Relaxed surfaces of AgHg2GaSe4 (I-42m)

Miller indices refer to the conventional cell with roughly a = 6.1 Å, c = 11.7 Å. A slab's termination, or an adsorbate's site, needn't be the most stable one. Unless it was free, the lattice is the bulk crystal's, which may come from another functional.

A (001) slab (3 Ag, 3 Ga, 6 Hg and 12 Se atoms), relaxed in r2SCAN:
24
Lattice="6.0936 0 0 0 6.0936 0 0 0 31.9562" pbc="T T F"
Hg 0 3.047 8.499
Se 1.891 1.491 8.669
Se 4.203 4.603 8.669
Ag 0 0 9.937
Ga 3.047 3.047 10.164
Se 4.523 1.626 11.47
Se 1.57 4.468 11.47
Hg 3.047 0 12.99
Hg 0 3.047 13.114
Se 1.445 1.409 14.631
Se 4.649 4.684 14.631
Ga 0 0 15.978
Ag 3.047 3.047 15.978
Se 4.649 1.409 17.325
Se 1.445 4.684 17.325
Hg 0 3.047 18.843
Hg 3.047 0 18.966
Se 1.57 1.626 20.486
Se 4.523 4.468 20.486
Ga 3.047 3.047 21.792
Ag 0 0 22.019
Se 4.203 1.491 23.287
Se 1.891 4.603 23.287
Hg 0 3.047 23.457

A (001) slab (3 Ag, 3 Ga, 6 Hg and 12 Se atoms), relaxed in r2SCAN with the first 12 atoms held:
24
Lattice="6.0936 0 0 0 6.0936 0 0 0 30.6093" pbc="T T F"
Se 1.426 1.426 11.705
Se 4.668 4.668 11.705
Ga 0 0 13.052
Ag 3.047 3.047 13.052
Se 4.668 1.426 14.399
Se 1.426 4.668 14.399
Hg 3.047 0 15.978
Hg 0 3.047 15.978
Se 1.621 1.621 17.557
Se 4.473 4.473 17.557
Ag 0 0 18.904
Ga 3.047 3.047 18.904
Ga 3.047 3.047 6.641
Ag 0 0 8.194
Se 4.362 1.732 8.514
Se 1.732 4.362 8.514
Hg 3.047 0 10.114
Hg 0 3.047 10.114
Se 4.455 1.639 20.246
Se 1.639 4.455 20.246
Hg 3.047 0 21.855
Hg 0 3.047 21.855
Se 0.845 0.845 23.294
Se 5.249 5.249 23.294

A (101) slab (6 Ag, 6 Ga, 12 Hg and 24 Se atoms), relaxed in r2SCAN:
48
Lattice="6.0936 0 0 0 13.1954 0 0 0 30.6148" pbc="T T F"
Se 4.936 4.693 7.84
Se 1.875 10.991 7.89
Ag 6.084 12.535 8.305
Hg 3.071 3.727 9.079
Se 1.481 6.982 9.137
Se 4.147 0.609 9.196
Hg 0.303 9.33 9.192
Ga 6.023 5.27 9.867
Ga 3.032 11.768 9.855
Se 1.209 3.295 10.661
Se 4.39 9.91 10.699
Hg 5.971 0.808 11.071
Hg 2.932 7.641 11.213
Se 4.673 5.748 11.829
Se 1.652 12.246 11.828
Ag 3.037 3.757 12.54
Ag 6.077 10.361 12.725
Se 4.746 1.862 13.314
Se 1.63 8.424 13.448
Hg 0.023 6.37 14.003
Hg 3.049 13.17 13.968
Se 1.447 4.208 14.646
Se 4.396 10.89 14.692
Ga 0.002 2.366 15.281
Ga 3.049 8.985 15.333
Se 1.349 0.461 15.923
Se 4.494 7.143 15.969
Hg 3.069 4.981 16.612
Hg 0.002 11.377 16.647
Se 4.676 2.927 17.167
Se 1.699 9.489 17.3
Ag 3.03 0.99 17.89
Ag 6.084 7.595 18.075
Se 1.626 5.603 18.785
Se 4.698 12.301 18.787
Hg 5.979 3.71 19.401
Hg 2.924 10.543 19.544
Se 1.344 1.441 19.916
Se 4.256 8.056 19.953
Ga 2.977 6.081 20.748
Ga 6.079 12.779 20.76
Hg 3.349 2.022 21.422
Se 1.1 10.742 21.419
Se 4.528 4.369 21.477
Hg 0.024 7.624 21.536
Ag 3.037 12.011 22.31
Se 4.922 0.36 22.725
Se 1.889 6.659 22.774
